Relaxed point defects in YSbTeCa (P4/mmm)

Each is one defect in a periodic cell, named by the atoms that it adds and removes. Nearby atoms may have rearranged, and its site needn't be the most stable one. Unless it was free, the lattice is the bulk crystal's, which may come from another functional.

One interstitial H atom (Ca8HSb8Te8Y8), relaxed in r2SCAN with the lattice free:
33
Lattice="-8.8836 0.0101 -6.3214 0 8.8176 6.3073 0 8.8378 -6.3355" pbc="T T T"
Te -8.819 4.443 -9.451
Ca -6.602 6.655 -9.463
Te -8.835 8.851 -9.454
Ca -6.602 11.038 -9.451
Y -8.833 4.452 -6.299
Y -4.371 4.452 -6.299
Sb -2.179 6.623 -6.295
Sb -6.602 6.663 -6.306
Y -0.043 8.816 -6.276
Y -8.824 8.857 -6.289
Y -4.38 8.857 -6.289
Sb -6.602 11.062 -6.327
Y -8.809 13.278 -6.309
H -6.602 3.829 -5.722
Ca -6.602 11.062 -3.221
Ca -2.16 2.23 -3.125
Te -8.808 4.423 -3.143
Te -4.396 4.423 -3.143
Ca -2.17 6.631 -3.134
Ca -6.602 6.651 -3.127
Te -8.824 8.854 -3.122
Te -4.38 8.854 -3.122
Ca -2.161 11.058 -3.139
Te -4.385 13.261 -3.144
Sb -6.602 10.905 -0.057
Sb -2.178 2.235 0.035
Y -4.395 4.44 0.027
Sb -2.141 6.613 0.026
Sb -6.602 6.679 0.031
Y -4.277 8.806 0.046
Sb -2.143 11.063 0.021
Ca -2.151 6.621 3.188
Te -4.369 8.831 3.188
